Relaxed structures from a DFT study of an adlayer of CH3C on Si-terminated Mo3Si(110)

They can include metastable forms and reference structures, such as a clean host or a free molecule. Learned potentials proposed many of the starting structures, and made any amorphous part.

A slab (C20H30Mo48Si24), relaxed in rev-vdW-DF2 with the first 32 atoms held:
122
Lattice="11.9807 0 0 -3.9936 11.2955 0 0 0 25" pbc="T T F"
Si 5.99 0 6
Si 9.984 1.412 6
Si 1.997 2.824 6
Si 5.99 4.236 6
Si -1.997 5.648 6
Si 1.997 7.06 6
Si 5.99 8.472 6
Si -1.997 9.884 6
Mo 0.499 0.706 6.865
Mo 3.494 0.706 6.865
Mo -0.499 3.53 6.865
Mo 8.486 3.53 6.865
Mo 4.493 6.354 6.865
Mo 7.488 6.354 6.865
Mo 0.499 9.178 6.865
Mo 3.494 9.178 6.865
Mo 7.987 0.706 7.729
Mo 5.99 2.118 7.729
Mo 3.994 3.53 7.729
Mo 1.997 4.942 7.729
Mo 0 6.354 7.729
Mo -1.997 7.766 7.729
Mo 7.987 9.178 7.729
Mo 5.99 10.589 7.729
Mo 1.498 2.118 8.594
Mo 10.483 2.118 8.594
Mo 6.489 4.942 8.594
Mo 9.485 4.942 8.594
Mo 2.496 7.766 8.594
Mo 5.491 7.766 8.594
Mo -1.498 10.589 8.594
Mo 1.498 10.589 8.594
Si -0.004 0.01 9.435
Si 4.019 1.441 9.423
Si -0.014 4.233 9.393
Si 0.002 8.462 9.428
Si 7.986 2.839 9.456
Si 4.01 5.673 9.461
Si 7.985 7.065 9.467
Si 3.961 9.852 9.489
Mo 9.436 0.645 10.348
Mo 2.548 3.591 10.29
Mo 1.477 6.295 10.324
Mo -1.477 6.456 10.345
Mo 6.491 9.239 10.32
Mo 6.554 0.767 10.356
Mo 5.461 3.478 10.363
Mo -2.551 9.127 10.35
Mo -0.027 10.604 11.032
Mo 2.021 0.718 11.097
Mo 9.976 3.54 11.09
Mo 5.975 6.371 11.125
Mo -0.006 2.109 11.219
Mo 8.021 5.012 11.259
Mo 3.949 7.731 11.349
Mo 1.933 9.163 11.252
Mo 0.393 4.779 11.975
Mo 7.544 2.241 12.227
Mo 3.574 4.962 12.172
Mo -0.508 7.9 12.198
Mo 4.344 10.582 12.236
Mo 7.585 10.637 12.151
Mo 4.436 2.173 12.299
Mo 8.442 7.819 12.336
Si 1.949 2.856 12.64
Si 5.777 0.138 12.693
Si 9.914 1.433 12.745
Si 6.03 4.304 12.735
Si 5.945 8.498 12.695
Si -1.913 10.053 12.72
Si -1.772 5.68 12.757
Si 1.711 6.869 12.794
C -0.346 1.104 13.27
C 8.503 5.905 13.335
C 3.448 6.721 13.33
C 2.559 9.885 13.268
C 0.014 6.168 13.61
C 8.448 0.814 13.703
C 6.17 2.744 13.75
C 3.325 3.443 13.716
C -1.854 8.53 13.737
C 7.286 9.226 13.735
C 0.224 1.416 14.628
H 1.284 1.104 14.713
C 8.02 5.544 14.714
H 5.099 6.379 14.684
C 4.123 6.89 14.669
H 2.127 8.303 14.722
C 2.207 9.4 14.659
H 6.921 5.623 14.814
H 0.163 2.492 14.879
H 4.304 7.947 14.929
H 8.297 4.511 14.992
H 1.226 9.798 14.976
C 0.09 5.856 15.102
C 8.457 0.62 15.192
C 3.237 3.557 15.213
C -1.637 8.459 15.227
C 7.32 9.29 15.235
C 6.197 2.66 15.252
H 0.585 4.885 15.262
H 11.651 0.868 15.41
H 2.948 9.706 15.415
H 2.232 3.889 15.521
H 8.447 6.215 15.48
H 3.518 6.455 15.484
H -0.562 8.433 15.465
H 5.106 11.06 15.459
H 7.458 0.41 15.6
H 5.76 1.719 15.623
H 7.224 2.726 15.633
H 3.939 4.298 15.621
H -0.904 5.784 15.57
H 6.334 9.58 15.634
H 8.041 10.033 15.605
H 8.856 1.496 15.734
H 3.425 2.594 15.718
H 5.643 3.477 15.727
H 0.661 6.611 15.668
H -2.09 7.566 15.683
H 7.568 8.318 15.691
H -2.049 9.333 15.752

A slab (C24H36Mo48Si24), relaxed in rev-vdW-DF2 with the first 32 atoms held:
132
Lattice="11.9807 0 0 -3.9936 11.2955 0 0 0 25" pbc="T T F"
Si 5.99 0 6
Si 9.984 1.412 6
Si 1.997 2.824 6
Si 5.99 4.236 6
Si -1.997 5.648 6
Si 1.997 7.06 6
Si 5.99 8.472 6
Si -1.997 9.884 6
Mo 0.499 0.706 6.865
Mo 3.494 0.706 6.865
Mo -0.499 3.53 6.865
Mo 8.486 3.53 6.865
Mo 4.493 6.354 6.865
Mo 7.488 6.354 6.865
Mo 0.499 9.178 6.865
Mo 3.494 9.178 6.865
Mo 7.987 0.706 7.729
Mo 5.99 2.118 7.729
Mo 3.994 3.53 7.729
Mo 1.997 4.942 7.729
Mo 0 6.354 7.729
Mo -1.997 7.766 7.729
Mo 7.987 9.178 7.729
Mo 5.99 10.589 7.729
Mo 1.498 2.118 8.594
Mo 10.483 2.118 8.594
Mo 6.489 4.942 8.594
Mo 9.485 4.942 8.594
Mo 2.496 7.766 8.594
Mo 5.491 7.766 8.594
Mo -1.498 10.589 8.594
Mo 1.498 10.589 8.594
Si 0.036 0.017 9.412
Si 0.003 4.219 9.411
Si 4.012 5.631 9.441
Si 3.998 1.422 9.467
Si 7.968 2.831 9.468
Si 7.972 7.047 9.485
Si 0.029 8.487 9.46
Si 3.958 9.856 9.47
Mo 9.442 0.657 10.309
Mo 1.434 6.315 10.302
Mo -1.488 6.421 10.301
Mo -2.544 9.17 10.321
Mo 6.519 9.255 10.292
Mo 6.497 0.75 10.352
Mo 5.469 3.478 10.377
Mo 2.573 3.602 10.353
Mo 0.088 2.067 11.091
Mo 10.014 3.469 11.122
Mo -0.007 10.557 11.116
Mo 6.046 6.361 11.201
Mo 3.968 7.664 11.167
Mo 2.103 0.763 11.271
Mo 8.046 4.86 11.261
Mo 1.999 9.098 11.43
Mo 0.284 4.781 12.006
Mo 7.588 10.646 12.041
Mo -0.551 7.879 12.125
Mo 4.39 10.566 12.127
Mo 3.595 5.037 12.193
Mo 7.55 2.019 12.328
Mo 4.528 2.108 12.341
Mo 8.507 7.736 12.259
Si 10.119 1.41 12.644
Si 5.945 8.611 12.623
Si -1.979 5.67 12.698
Si 1.886 11.231 12.714
Si 2.043 3.157 12.811
Si 6.05 4.24 12.764
Si 1.834 6.704 12.793
Si -1.992 9.931 12.766
C -0.686 2.964 12.926
C 4.015 8.698 13.041
C 6.719 7.078 13.242
C 2.643 1.534 13.328
C 7.817 3.892 13.264
C 1.094 8.259 13.373
C 8.784 0.737 13.703
C 4.559 3.928 13.742
C 1.779 4.92 13.659
C -1.933 7.215 13.707
C 8.395 9.595 13.661
C 5.939 1.379 13.816
C -0.508 2.911 14.451
C 3.837 8.462 14.527
C 8.411 3.984 14.648
C 6.501 6.575 14.639
C 2.493 0.919 14.694
H 0.541 2.693 14.707
C 0.902 8.932 14.709
H 3.095 -0.001 14.804
H 9.166 3.208 14.793
H 6.931 5.586 14.809
H 3.278 7.543 14.769
H -0.105 9.368 14.784
H 1.446 0.652 14.914
H -0.763 3.87 14.925
H 8.88 4.955 14.89
H 5.433 6.488 14.883
H 1.601 9.763 14.892
H 10.883 2.123 14.951
H 4.811 8.39 15.033
H 3.329 9.305 15.01
H 6.833 9.45 15.141
C 7.911 9.68 15.08
C 8.867 0.48 15.185
C 4.395 4.033 15.23
C 1.559 5.119 15.162
C -1.822 7.322 15.196
C 5.912 1.352 15.321
H 0.541 5.499 15.342
H 7.643 3.806 15.422
H 6.961 7.246 15.386
H 9.848 0.063 15.46
H 2.818 1.601 15.499
H 4.108 5.049 15.534
H -1.707 8.368 15.519
H 8.029 10.701 15.486
H 4.124 11.052 15.531
H 3.624 3.354 15.624
H 2.252 5.859 15.591
H -0.938 6.786 15.578
H 1.013 8.226 15.55
H 6.225 0.38 15.731
H 4.899 1.531 15.704
H 9.273 6.913 15.714
H 8.724 1.396 15.784
H 6.571 2.107 15.775
H 5.328 3.804 15.766
H 1.671 4.203 15.759
H 8.423 9.001 15.777

A slab (C24H36Mo48Si24), relaxed in rev-vdW-DF2 with the first 32 atoms held:
132
Lattice="11.9807 0 0 -3.9936 11.2955 0 0 0 25" pbc="T T F"
Si 5.99 0 6
Si 9.984 1.412 6
Si 1.997 2.824 6
Si 5.99 4.236 6
Si -1.997 5.648 6
Si 1.997 7.06 6
Si 5.99 8.472 6
Si -1.997 9.884 6
Mo 0.499 0.706 6.865
Mo 3.494 0.706 6.865
Mo -0.499 3.53 6.865
Mo 8.486 3.53 6.865
Mo 4.493 6.354 6.865
Mo 7.488 6.354 6.865
Mo 0.499 9.178 6.865
Mo 3.494 9.178 6.865
Mo 7.987 0.706 7.729
Mo 5.99 2.118 7.729
Mo 3.994 3.53 7.729
Mo 1.997 4.942 7.729
Mo 0 6.354 7.729
Mo -1.997 7.766 7.729
Mo 7.987 9.178 7.729
Mo 5.99 10.589 7.729
Mo 1.498 2.118 8.594
Mo 10.483 2.118 8.594
Mo 6.489 4.942 8.594
Mo 9.485 4.942 8.594
Mo 2.496 7.766 8.594
Mo 5.491 7.766 8.594
Mo -1.498 10.589 8.594
Mo 1.498 10.589 8.594
Si 0.036 0.017 9.412
Si 0.003 4.219 9.412
Si 4.011 5.632 9.441
Si 3.998 1.422 9.467
Si 7.968 2.831 9.468
Si 7.972 7.047 9.485
Si 0.029 8.487 9.46
Si 3.958 9.856 9.47
Mo 9.442 0.657 10.309
Mo 1.434 6.315 10.302
Mo -1.488 6.421 10.301
Mo -2.544 9.17 10.321
Mo 6.518 9.255 10.292
Mo 6.496 0.75 10.353
Mo 5.468 3.478 10.377
Mo 2.572 3.603 10.353
Mo 0.087 2.067 11.091
Mo 10.013 3.468 11.123
Mo -0.007 10.558 11.116
Mo 6.046 6.362 11.201
Mo 3.967 7.665 11.167
Mo 2.103 0.763 11.271
Mo 8.046 4.86 11.261
Mo 1.998 9.098 11.431
Mo 0.282 4.781 12.006
Mo 7.588 10.646 12.041
Mo -0.552 7.879 12.125
Mo 4.388 10.566 12.125
Mo 3.595 5.038 12.192
Mo 7.548 2.02 12.328
Mo 4.527 2.109 12.34
Mo 8.506 7.737 12.259
Si 10.117 1.408 12.646
Si 5.945 8.612 12.624
Si -1.98 5.671 12.699
Si 1.885 11.233 12.715
Si 2.042 3.158 12.811
Si 6.05 4.241 12.764
Si 1.833 6.704 12.792
Si -1.992 9.933 12.767
C -0.685 2.962 12.927
C 4.014 8.699 13.04
C 6.719 7.079 13.243
C 2.642 1.536 13.328
C 7.817 3.892 13.264
C 1.095 8.259 13.373
C 8.777 0.739 13.701
C 4.559 3.933 13.742
C 1.776 4.92 13.659
C -1.935 7.215 13.708
C 8.396 9.597 13.661
C 5.935 1.381 13.817
C -0.507 2.904 14.452
C 3.836 8.465 14.527
C 8.411 3.985 14.648
C 6.506 6.576 14.64
C 2.495 0.922 14.696
H 0.543 2.687 14.706
C 0.898 8.932 14.709
H 3.107 0.009 14.809
H 9.172 3.213 14.79
H 6.915 5.576 14.801
H 3.282 7.544 14.771
H -0.109 9.369 14.78
H 1.451 0.645 14.915
H 10.885 2.114 14.95
H -0.763 3.861 14.929
H 8.874 4.958 14.891
H 5.44 6.511 14.898
H 1.598 9.761 14.895
H 4.81 8.4 15.033
H 3.324 9.307 15.008
H 6.843 9.42 15.147
C 7.911 9.689 15.08
C 8.85 0.476 15.182
C 4.393 4.047 15.229
C 1.551 5.12 15.161
C -1.828 7.322 15.197
C 5.9 1.363 15.322
H 0.532 5.498 15.337
H 7.645 3.8 15.422
H 6.99 7.234 15.384
H 9.809 0.012 15.455
H 2.812 1.609 15.499
H 4.103 5.065 15.525
H 1.005 8.224 15.549
H -1.703 8.367 15.52
H 7.991 10.721 15.465
H 4.073 11.083 15.525
H 3.622 3.371 15.627
H 2.241 5.863 15.591
H -0.951 6.776 15.582
H 6.178 0.383 15.739
H 4.891 1.575 15.698
H 9.261 6.922 15.712
H 8.749 1.396 15.784
H 6.579 2.099 15.775
H 5.325 3.824 15.769
H 1.664 4.205 15.76
H 8.451 9.044 15.789

A slab (C24H36Mo48Si24), relaxed in rev-vdW-DF2 with the first 32 atoms held:
132
Lattice="11.9807 0 0 -3.9936 11.2955 0 0 0 25" pbc="T T F"
Si 5.99 0 6
Si 9.984 1.412 6
Si 1.997 2.824 6
Si 5.99 4.236 6
Si -1.997 5.648 6
Si 1.997 7.06 6
Si 5.99 8.472 6
Si -1.997 9.884 6
Mo 0.499 0.706 6.865
Mo 3.494 0.706 6.865
Mo -0.499 3.53 6.865
Mo 8.486 3.53 6.865
Mo 4.493 6.354 6.865
Mo 7.488 6.354 6.865
Mo 0.499 9.178 6.865
Mo 3.494 9.178 6.865
Mo 7.987 0.706 7.729
Mo 5.99 2.118 7.729
Mo 3.994 3.53 7.729
Mo 1.997 4.942 7.729
Mo 0 6.354 7.729
Mo -1.997 7.766 7.729
Mo 7.987 9.178 7.729
Mo 5.99 10.589 7.729
Mo 1.498 2.118 8.594
Mo 10.483 2.118 8.594
Mo 6.489 4.942 8.594
Mo 9.485 4.942 8.594
Mo 2.496 7.766 8.594
Mo 5.491 7.766 8.594
Mo -1.498 10.589 8.594
Mo 1.498 10.589 8.594
Si 0.036 0.017 9.412
Si 0.003 4.219 9.411
Si 4.012 5.631 9.441
Si 3.998 1.422 9.467
Si 7.968 2.831 9.468
Si 7.972 7.046 9.485
Si 0.029 8.487 9.46
Si 3.958 9.856 9.469
Mo 9.441 0.657 10.309
Mo 1.434 6.314 10.302
Mo -1.488 6.42 10.301
Mo -2.545 9.17 10.321
Mo 6.519 9.256 10.292
Mo 6.497 0.749 10.353
Mo 5.469 3.478 10.377
Mo 2.572 3.602 10.353
Mo 0.087 2.066 11.091
Mo 10.013 3.468 11.123
Mo -0.007 10.557 11.117
Mo 6.046 6.362 11.201
Mo 3.967 7.664 11.166
Mo 2.102 0.763 11.271
Mo 8.045 4.86 11.261
Mo 1.999 9.097 11.431
Mo 0.282 4.78 12.006
Mo 7.587 10.645 12.042
Mo -0.551 7.879 12.125
Mo 4.388 10.565 12.125
Mo 3.596 5.037 12.193
Mo 7.549 2.019 12.329
Mo 4.528 2.108 12.34
Mo 8.507 7.737 12.259
Si 10.118 1.409 12.645
Si 5.944 8.611 12.624
Si -1.98 5.67 12.698
Si 1.885 11.231 12.716
Si 2.042 3.156 12.811
Si 6.051 4.241 12.765
Si 1.833 6.703 12.792
Si -1.992 9.933 12.765
C -0.685 2.962 12.927
C 4.011 8.697 13.039
C 6.72 7.079 13.243
C 2.643 1.534 13.328
C 7.818 3.891 13.265
C 1.095 8.257 13.373
C 8.78 0.737 13.701
C 4.56 3.929 13.742
C 1.777 4.919 13.659
C -1.935 7.213 13.708
C 8.397 9.595 13.66
C 5.938 1.38 13.817
C -0.509 2.905 14.452
C 3.839 8.461 14.525
C 8.411 3.98 14.649
C 6.508 6.575 14.64
C 2.496 0.921 14.695
H 0.541 2.69 14.707
C 0.902 8.929 14.71
H 3.106 0.006 14.808
H 9.161 3.198 14.794
H 6.942 5.586 14.807
H 3.27 7.548 14.77
H -0.098 9.381 14.777
H 1.451 0.646 14.916
H 10.885 2.112 14.949
H -0.768 3.861 14.929
H 8.886 4.947 14.892
H 5.442 6.485 14.889
H 1.614 9.746 14.904
H 4.815 8.377 15.025
H 3.343 9.309 15.012
C 7.916 9.689 15.079
C 8.854 0.47 15.181
C 4.394 4.042 15.229
C 1.555 5.117 15.161
C -1.828 7.32 15.196
H 6.85 9.412 15.15
C 5.904 1.359 15.322
H 0.536 5.497 15.34
H 7.64 3.806 15.422
H 6.97 7.244 15.386
H 5.817 11.29 15.449
H 2.816 1.607 15.499
H 4.108 5.06 15.527
H 0.993 8.217 15.548
H -1.692 8.363 15.519
H 7.989 10.722 15.462
H 4.072 11.085 15.526
H 3.621 3.367 15.626
H 2.248 5.857 15.592
H -0.957 6.765 15.583
H 6.176 0.377 15.738
H 4.897 1.577 15.699
H 9.257 6.929 15.711
H 8.767 1.389 15.787
H 6.589 2.091 15.776
H 5.326 3.815 15.768
H 1.667 4.201 15.758
H 8.462 9.05 15.789

A slab (C24H36Mo48Si24), relaxed in rev-vdW-DF2 with the first 32 atoms held:
132
Lattice="11.9807 0 0 -3.9936 11.2955 0 0 0 25" pbc="T T F"
Si 5.99 0 6
Si 9.984 1.412 6
Si 1.997 2.824 6
Si 5.99 4.236 6
Si -1.997 5.648 6
Si 1.997 7.06 6
Si 5.99 8.472 6
Si -1.997 9.884 6
Mo 0.499 0.706 6.865
Mo 3.494 0.706 6.865
Mo -0.499 3.53 6.865
Mo 8.486 3.53 6.865
Mo 4.493 6.354 6.865
Mo 7.488 6.354 6.865
Mo 0.499 9.178 6.865
Mo 3.494 9.178 6.865
Mo 7.987 0.706 7.729
Mo 5.99 2.118 7.729
Mo 3.994 3.53 7.729
Mo 1.997 4.942 7.729
Mo 0 6.354 7.729
Mo -1.997 7.766 7.729
Mo 7.987 9.178 7.729
Mo 5.99 10.589 7.729
Mo 1.498 2.118 8.594
Mo 10.483 2.118 8.594
Mo 6.489 4.942 8.594
Mo 9.485 4.942 8.594
Mo 2.496 7.766 8.594
Mo 5.491 7.766 8.594
Mo -1.498 10.589 8.594
Mo 1.498 10.589 8.594
Si 7.982 2.838 9.431
Si 0.004 4.213 9.416
Si 4.006 5.64 9.45
Si -3.973 11.293 9.425
Si 3.988 1.41 9.454
Si 7.957 7.056 9.482
Si 0.029 8.486 9.472
Si 3.977 9.87 9.502
Mo 9.448 0.675 10.336
Mo 6.486 0.752 10.303
Mo 5.462 3.493 10.346
Mo 1.438 6.301 10.308
Mo -1.483 6.421 10.3
Mo -2.548 9.135 10.303
Mo 6.526 9.266 10.343
Mo 2.563 3.593 10.36
Mo 0.021 2.047 11.119
Mo 9.997 3.498 11.102
Mo -0.015 10.564 11.123
Mo 2.023 0.755 11.211
Mo 8.014 4.896 11.212
Mo 6.024 6.362 11.221
Mo 3.953 7.69 11.185
Mo 1.978 9.116 11.4
Mo 0.273 4.791 12.019
Mo 7.58 2.108 12.111
Mo 4.423 2.112 12.192
Mo 3.609 5.029 12.193
Mo -0.553 7.845 12.161
Mo 7.53 10.656 12.226
Mo 8.531 7.753 12.319
Mo 4.334 10.661 12.261
Si 9.941 5.635 12.646
Si 5.901 8.57 12.637
Si 5.841 0.036 12.699
Si 10.037 1.428 12.715
Si -1.976 9.953 12.655
Si 2.008 3.158 12.817
Si 6.011 4.194 12.765
Si 1.848 6.718 12.778
C -0.687 2.915 12.952
C 4.036 8.743 13.107
C 2.613 1.509 13.248
C 7.763 3.881 13.22
C 6.728 7.093 13.286
C 1.115 8.282 13.351
C 7.204 0.75 13.716
C 4.541 3.719 13.711
C 1.813 4.934 13.664
C -1.864 7.101 13.745
C 8.577 9.543 13.739
C 6.122 11.156 13.715
C -0.49 2.954 14.476
C 2.636 0.862 14.608
C 8.37 3.892 14.6
C 3.806 8.434 14.574
H -0.96 11.129 14.562
H 0.553 2.7 14.731
H 9.069 3.055 14.729
C 6.485 6.555 14.666
H 3.175 7.548 14.749
C 0.898 8.96 14.681
H 5.431 6.275 14.825
H -0.146 9.295 14.786
H 1.519 9.86 14.822
H -0.693 3.95 14.898
H 8.917 4.816 14.857
H 7.089 5.673 14.895
H 10.871 2.229 15.029
H 1.63 0.801 15.057
H 4.757 8.242 15.086
H 3.354 9.286 15.1
C 7.098 0.96 15.203
C 4.353 3.672 15.198
C 1.681 5.182 15.169
C -1.737 6.966 15.243
C -3.332 9.565 15.241
C 5.962 10.885 15.182
H 3.284 1.397 15.319
H 6.236 1.609 15.419
H 7.592 3.758 15.371
H 0.854 5.884 15.366
H 6.74 7.306 15.437
H 6.236 9.849 15.419
H 3.343 3.355 15.493
H -1.203 6.038 15.509
H 1.107 8.288 15.532
H 4.937 11.015 15.531
H 7.978 1.457 15.634
H 2.591 5.634 15.593
H -2.312 9.378 15.602
H -3.617 10.546 15.644
H 5.056 2.969 15.676
H 4.527 4.653 15.673
H 9.259 6.915 15.737
H -1.177 7.783 15.715
H 8.001 8.816 15.722
H 6.933 0.024 15.767
H 10.598 0.238 15.806
H 1.478 4.277 15.758

A slab (C26H39Mo48Si24), relaxed in rev-vdW-DF2 with the first 32 atoms held:
137
Lattice="11.9807 0 0 -3.9936 11.2955 0 0 0 25" pbc="T T F"
Si 5.99 0 6
Si 9.984 1.412 6
Si 1.997 2.824 6
Si 5.99 4.236 6
Si -1.997 5.648 6
Si 1.997 7.06 6
Si 5.99 8.472 6
Si -1.997 9.884 6
Mo 0.499 0.706 6.865
Mo 3.494 0.706 6.865
Mo -0.499 3.53 6.865
Mo 8.486 3.53 6.865
Mo 4.493 6.354 6.865
Mo 7.488 6.354 6.865
Mo 0.499 9.178 6.865
Mo 3.494 9.178 6.865
Mo 7.987 0.706 7.729
Mo 5.99 2.118 7.729
Mo 3.994 3.53 7.729
Mo 1.997 4.942 7.729
Mo 0 6.354 7.729
Mo -1.997 7.766 7.729
Mo 7.987 9.178 7.729
Mo 5.99 10.589 7.729
Mo 1.498 2.118 8.594
Mo 10.483 2.118 8.594
Mo 6.489 4.942 8.594
Mo 9.485 4.942 8.594
Mo 2.496 7.766 8.594
Mo 5.491 7.766 8.594
Mo -1.498 10.589 8.594
Mo 1.498 10.589 8.594
Si 11.971 0.003 9.421
Si 3.987 1.403 9.449
Si -0.012 4.232 9.435
Si 7.982 7.012 9.447
Si 7.991 2.848 9.482
Si 4.012 5.678 9.458
Si 0.019 8.472 9.485
Si 3.968 9.867 9.503
Mo 9.414 0.686 10.336
Mo 6.503 0.76 10.33
Mo 5.439 3.468 10.333
Mo 2.502 3.606 10.269
Mo 1.457 6.316 10.337
Mo -2.549 9.133 10.263
Mo 6.513 9.219 10.318
Mo -1.466 6.359 10.359
Mo 0.028 2.099 11.08
Mo 2.005 0.671 11.177
Mo 10.062 3.514 11.227
Mo 6.075 6.325 11.17
Mo 4.062 7.702 11.237
Mo 0.001 10.555 11.165
Mo 8.029 4.832 11.28
Mo 2.082 9.18 11.275
Mo 8.479 7.631 12.055
Mo 7.459 10.729 12.102
Mo 4.375 2.093 12.171
Mo 0.498 4.91 12.187
Mo 3.595 4.915 12.157
Mo 7.505 2.124 12.272
Mo -0.455 7.754 12.258
Mo 4.513 10.61 12.308
Si 1.942 2.749 12.608
Si -2.108 9.757 12.642
Si 5.944 0.086 12.721
Si 10.046 1.477 12.723
Si 2.002 7.04 12.732
Si 6.006 8.53 12.716
Si 5.929 4.279 12.76
Si 9.953 5.681 12.853
C -0.299 9.669 13.141
C 1.166 0.056 13.207
C -1.155 4.109 13.238
C 3.733 6.698 13.237
C 7.632 3.968 13.331
C 6.889 7.024 13.252
C 2.809 9.856 13.282
C 5.688 1.622 13.715
C 3.063 3.618 13.737
C 0.59 6.488 13.719
C -2.145 7.339 13.703
C 6.174 10.097 13.686
C 8.602 1.062 13.774
C 1.375 0.622 14.584
C -0.76 3.544 14.589
C -0.009 9.996 14.585
H 10.992 2.464 14.678
C 8.225 4.01 14.713
C 6.949 6.607 14.691
C 4.073 6.68 14.706
C 2.882 9.395 14.711
H 0.65 10.863 14.704
H 2.425 0.906 14.763
H 0.758 1.516 14.761
H 0.323 3.642 14.774
H 8.91 3.182 14.866
H 8.797 4.921 14.937
H 6.37 5.705 14.923
H 2.292 8.49 14.916
H 4.592 5.757 14.981
H 7.967 6.412 15.003
H 4.686 7.523 15.042
H 3.915 9.189 15.012
H 0.458 9.157 15.114
C 6.527 10.117 15.143
H -0.923 10.241 15.143
C 5.518 1.721 15.203
C 3.097 3.676 15.23
C 0.453 6.338 15.201
C -2.211 7.739 15.162
C 8.536 0.987 15.281
H 3.156 6.701 15.314
H 8.968 8.473 15.337
H 7.375 9.435 15.322
H -1.264 4.044 15.429
H 6.575 7.401 15.355
H 2.509 10.165 15.404
H -2.902 11.189 15.364
H 4.459 1.627 15.48
H 7.45 3.942 15.495
H -0.542 5.988 15.503
H -1.28 8.194 15.51
H 6.859 11.107 15.484
H 5.865 2.69 15.6
H 4.113 3.853 15.611
H 2.498 4.523 15.589
H 1.171 5.613 15.613
H 4.238 11.293 15.641
H 7.828 1.707 15.695
H 2.703 2.772 15.721
H 0.631 7.287 15.738
H 6.053 0.936 15.758
H 9.501 1.212 15.761
H -2.402 6.896 15.849
H 5.709 9.795 15.812

A slab (C26H39Mo48Si24), relaxed in rev-vdW-DF2 with the first 32 atoms held:
137
Lattice="11.9807 0 0 -3.9936 11.2955 0 0 0 25" pbc="T T F"
Si 5.99 0 6
Si 9.984 1.412 6
Si 1.997 2.824 6
Si 5.99 4.236 6
Si -1.997 5.648 6
Si 1.997 7.06 6
Si 5.99 8.472 6
Si -1.997 9.884 6
Mo 0.499 0.706 6.865
Mo 3.494 0.706 6.865
Mo -0.499 3.53 6.865
Mo 8.486 3.53 6.865
Mo 4.493 6.354 6.865
Mo 7.488 6.354 6.865
Mo 0.499 9.178 6.865
Mo 3.494 9.178 6.865
Mo 7.987 0.706 7.729
Mo 5.99 2.118 7.729
Mo 3.994 3.53 7.729
Mo 1.997 4.942 7.729
Mo 0 6.354 7.729
Mo -1.997 7.766 7.729
Mo 7.987 9.178 7.729
Mo 5.99 10.589 7.729
Mo 1.498 2.118 8.594
Mo 10.483 2.118 8.594
Mo 6.489 4.942 8.594
Mo 9.485 4.942 8.594
Mo 2.496 7.766 8.594
Mo 5.491 7.766 8.594
Mo -1.498 10.589 8.594
Mo 1.498 10.589 8.594
Si 0.023 0.011 9.433
Si 7.969 2.825 9.414
Si 0.003 4.212 9.425
Si 4.011 5.64 9.449
Si 3.982 1.431 9.476
Si 7.959 7.052 9.47
Si 0.042 8.489 9.458
Si 3.979 9.872 9.497
Mo 6.459 0.727 10.349
Mo 9.468 0.676 10.348
Mo 5.467 3.459 10.344
Mo 1.441 6.309 10.303
Mo -1.482 6.434 10.289
Mo -2.54 9.133 10.294
Mo 6.539 9.263 10.334
Mo 2.566 3.608 10.355
Mo 9.99 3.483 11.092
Mo -0.017 10.553 11.104
Mo 2.035 0.738 11.193
Mo 0.037 2.073 11.158
Mo 7.983 4.893 11.192
Mo 6.003 6.369 11.188
Mo 3.952 7.721 11.201
Mo 1.964 9.15 11.444
Mo 0.237 4.837 12.02
Mo 7.617 2.141 12.086
Mo 3.652 5.049 12.205
Mo -0.542 7.829 12.156
Mo 4.402 10.622 12.236
Mo 7.59 10.636 12.205
Mo 8.542 7.752 12.297
Mo 4.347 2.001 12.439
Si 9.868 5.616 12.597
Si 5.956 8.551 12.623
Si 5.98 4.133 12.721
Si -1.929 9.947 12.659
Si 6.015 0.059 12.837
Si 10.048 1.414 12.762
Si 2.001 3.274 12.793
Si 1.882 6.723 12.766
C -0.749 2.953 12.957
C 4.135 8.73 13.137
C 7.738 3.907 13.215
C 6.748 7.032 13.239
C 2.311 1.577 13.27
C 1.141 8.277 13.338
C 7.704 0.855 13.657
C 4.497 3.833 13.747
C 1.804 4.995 13.665
C -1.719 6.976 13.744
C -3.341 9.45 13.728
C 6.243 11.134 13.725
C 4.837 0.886 14.007
H 0.732 0.814 14.505
C -0.561 3.111 14.47
C 1.821 0.982 14.556
C 8.324 4.075 14.592
C 6.365 6.514 14.594
C 3.836 8.512 14.602
H 0.491 2.968 14.742
H 9.165 3.396 14.748
H 5.273 6.509 14.722
C 0.877 8.851 14.698
H 2.264 0.001 14.762
H -0.84 4.113 14.825
H 8.665 5.097 14.81
H 6.682 5.485 14.777
H 3.191 7.642 14.797
H -0.15 9.249 14.76
H 1.547 9.683 14.948
H 3.353 9.394 15.047
C 7.689 1.103 15.136
H 10.855 2.376 15.072
C 4.426 3.846 15.244
C 1.682 5.212 15.175
C -1.659 6.822 15.244
H 4.756 8.362 15.181
C -3.227 9.391 15.229
C 6.13 10.732 15.164
H 6.478 9.703 15.305
H 2.02 1.62 15.436
H 6.939 1.872 15.367
H 7.587 3.828 15.375
H 0.786 5.808 15.407
H 6.798 7.125 15.409
C 4.583 0.64 15.451
H 8.652 1.493 15.495
H -1.227 5.848 15.526
H 0.986 8.1 15.498
H -2.198 9.166 15.537
H 3.511 3.365 15.625
H 2.544 5.765 15.576
H 5.114 10.754 15.556
H -0.039 11.047 15.606
H 7.45 0.213 15.742
H 5.278 3.3 15.685
H 4.447 4.864 15.662
H 9.32 6.849 15.701
H -1.052 7.586 15.745
H 8.116 8.618 15.685
H -3.481 10.343 15.71
H 10.734 0.08 15.823
H 1.609 4.284 15.762
H 4.067 1.476 15.938
H 5.505 0.442 16.016
